Relaxed structures from a DFT study of one Pd atom on free-standing monolayer 1H-WSe2 with a vacancy of one W and all its six Se neighbours

They can include metastable forms and reference structures, such as a clean host or a free molecule. Learned potentials proposed many of the starting structures, and made any amorphous part.

A slab (PdSe48W26), relaxed in r2SCAN+rVV10:
75
Lattice="14.8463 8.5715 0 -14.8463 8.5715 0 0 0 17" pbc="T T F"
Se -1.59 4.715 6.794
Se 1.602 4.698 6.807
Se -9.952 7.565 6.808
Se 9.968 7.591 6.794
Se 0.008 7.66 6.848
Se -6.63 13.306 6.848
Se -3.268 13.406 6.807
Se 3.319 13.408 6.808
Se -2.986 1.724 6.903
Se -8.188 4.727 6.854
Se -4.87 4.685 6.863
Se 4.873 4.668 6.864
Se -6.598 7.598 6.857
Se -3.275 7.627 6.85
Se 3.284 7.62 6.852
Se 6.603 7.594 6.85
Se -11.919 10.234 6.91
Se -8.359 10.443 6.865
Se 8.354 10.446 6.863
Se -4.957 10.488 6.852
Se 4.967 10.485 6.857
Se -1.606 10.588 6.864
Se 1.623 10.588 6.865
Se 0.024 13.777 6.91
W -4.775 2.757 8.497
W -1.342 2.915 8.494
W 1.329 2.908 8.501
W -9.863 5.694 8.512
W -6.537 5.677 8.513
W -3.235 5.684 8.501
W 0.003 5.702 8.496
W 3.247 5.677 8.502
W 6.552 5.675 8.504
W -11.629 8.195 8.507
W 11.651 8.276 8.494
W -8.294 8.536 8.51
W 8.306 8.531 8.501
W -4.941 8.571 8.51
W -1.639 8.631 8.504
W 1.651 8.63 8.508
W 4.953 8.564 8.51
W -10.076 11.313 8.505
W -6.649 11.398 8.508
W 6.661 11.394 8.513
W -3.293 11.492 8.502
W 3.307 11.486 8.51
W 0.011 11.641 8.505
W -4.937 14.289 8.496
W -1.854 14.538 8.501
W 1.935 14.544 8.507
Pd -0.615 0.355 9.01
Se -2.9 1.674 10.124
Se 4.869 4.668 10.148
Se -11.961 10.215 10.102
Se -1.608 10.592 10.148
Se 0.019 13.822 10.102
Se -8.186 4.726 10.173
Se -4.854 4.677 10.152
Se -1.586 4.703 10.189
Se 1.592 4.696 10.189
Se -9.956 7.569 10.206
Se -6.596 7.601 10.166
Se -3.271 7.621 10.161
Se 3.283 7.615 10.162
Se 6.611 7.593 10.161
Se 9.98 7.593 10.189
Se 0.006 7.652 10.155
Se -8.361 10.445 10.153
Se 8.369 10.436 10.152
Se -4.953 10.492 10.162
Se 4.966 10.483 10.166
Se 1.62 10.59 10.153
Se -6.624 13.312 10.155
Se -3.272 13.416 10.189
Se 3.313 13.409 10.206

A slab (PdSe48W26), relaxed in r2SCAN+rVV10:
75
Lattice="14.8463 8.5715 0 -14.8463 8.5715 0 0 0 17" pbc="T T F"
Se -1.611 4.67 6.829
Se 1.592 4.672 6.835
Se -8.253 4.765 6.843
Se -10.012 7.63 6.834
Se -6.618 7.62 6.844
Se -3.291 7.622 6.845
Se -0.009 7.628 6.845
Se 3.28 7.617 6.843
Se 6.614 7.61 6.845
Se 10.033 7.652 6.843
Se -4.957 10.51 6.847
Se 4.947 10.497 6.843
Se 8.322 10.468 6.848
Se -3.212 13.449 6.844
Se 3.23 13.428 6.828
Se 2.934 1.704 6.884
Se -3.015 1.768 6.864
Se -4.907 4.713 6.85
Se 4.886 4.694 6.852
Se 8.255 4.776 6.85
Se -8.346 10.471 6.852
Se -1.629 10.559 6.85
Se 1.618 10.552 6.851
Se 0.015 13.664 6.864
W -4.824 2.791 8.499
W -1.358 2.824 8.5
W 1.314 2.831 8.5
W 4.786 2.773 8.5
W -6.584 5.699 8.499
W -3.272 5.687 8.5
W -0.015 5.684 8.5
W 3.257 5.683 8.499
W 6.569 5.691 8.499
W 9.95 5.755 8.5
W -11.745 8.309 8.5
W 11.778 8.426 8.5
Pd 14.479 8.374 8.501
W -8.305 8.566 8.5
W -4.955 8.584 8.5
W -1.647 8.614 8.501
W 1.635 8.606 8.5
W 4.947 8.575 8.498
W 8.304 8.565 8.498
W -6.643 11.43 8.5
W 6.627 11.425 8.498
W -3.286 11.496 8.501
W 3.281 11.482 8.499
W -0.004 11.585 8.5
W 4.907 14.303 8.499
W -1.669 14.574 8.5
W 1.758 14.571 8.5
Se 2.935 1.704 10.116
Se -3.016 1.768 10.136
Se -4.908 4.712 10.149
Se 4.887 4.694 10.147
Se 8.254 4.776 10.149
Se -8.347 10.471 10.147
Se 8.321 10.468 10.149
Se 1.618 10.552 10.149
Se 0.015 13.664 10.136
Se -1.611 4.67 10.172
Se 1.593 4.672 10.165
Se -8.253 4.764 10.155
Se -10.012 7.629 10.166
Se -6.618 7.619 10.156
Se -3.291 7.622 10.156
Se -0.008 7.629 10.156
Se 3.281 7.617 10.155
Se 6.614 7.611 10.152
Se 10.032 7.652 10.155
Se -4.957 10.51 10.153
Se 4.947 10.497 10.154
Se -1.629 10.56 10.151
Se -3.213 13.45 10.156
Se 3.23 13.428 10.17

A slab (Se48W26), relaxed in r2SCAN+rVV10:
74
Lattice="14.8463 8.5715 0 -14.8463 8.5715 0 0 0 17" pbc="T T F"
Se -8.206 4.74 6.84
Se -1.602 4.736 6.807
Se 1.599 4.733 6.802
Se 8.216 4.745 6.842
Se -9.946 7.59 6.806
Se -6.596 7.605 6.841
Se -3.281 7.636 6.84
Se 3.286 7.628 6.842
Se 6.604 7.601 6.841
Se 9.96 7.602 6.81
Se 0.001 7.666 6.84
Se -4.961 10.493 6.84
Se 4.971 10.484 6.842
Se -3.288 13.4 6.811
Se 3.304 13.386 6.799
Se -2.954 1.722 6.914
Se -4.878 4.696 6.852
Se 4.879 4.69 6.852
Se -11.899 10.266 6.918
Se -8.347 10.456 6.856
Se 8.35 10.455 6.854
Se -1.614 10.58 6.857
Se 1.629 10.572 6.85
Se 0.008 13.73 6.911
W -4.796 2.78 8.5
W 4.795 2.775 8.5
W -1.342 2.961 8.5
W 1.345 2.963 8.5
W -6.55 5.688 8.5
W -3.256 5.709 8.5
W 0.001 5.73 8.5
W 3.255 5.697 8.5
W 6.554 5.685 8.5
W 9.894 5.717 8.5
W -11.609 8.255 8.5
W 11.629 8.288 8.5
W -8.283 8.541 8.5
W 8.289 8.542 8.5
W -4.947 8.579 8.5
W -1.644 8.63 8.5
W 1.649 8.629 8.5
W 4.954 8.57 8.5
W -6.644 11.407 8.5
W 6.652 11.406 8.5
W -3.306 11.483 8.5
W 3.313 11.47 8.5
W 0.017 11.604 8.5
W 4.962 14.275 8.5
W -1.853 14.498 8.5
W 1.904 14.493 8.5
Se -2.954 1.722 10.085
Se -4.878 4.696 10.147
Se 4.879 4.69 10.147
Se -11.899 10.266 10.082
Se -8.347 10.456 10.144
Se 8.351 10.455 10.146
Se -1.614 10.58 10.143
Se 1.629 10.572 10.15
Se 0.008 13.73 10.088
Se -8.206 4.74 10.16
Se -1.602 4.736 10.193
Se 1.599 4.733 10.198
Se 8.216 4.745 10.157
Se -9.946 7.59 10.194
Se -6.596 7.605 10.158
Se -3.281 7.636 10.159
Se 3.286 7.628 10.158
Se 6.604 7.601 10.158
Se 9.96 7.602 10.19
Se 0.001 7.666 10.159
Se -4.961 10.493 10.159
Se 4.971 10.484 10.158
Se -3.288 13.4 10.188
Se 3.304 13.386 10.201
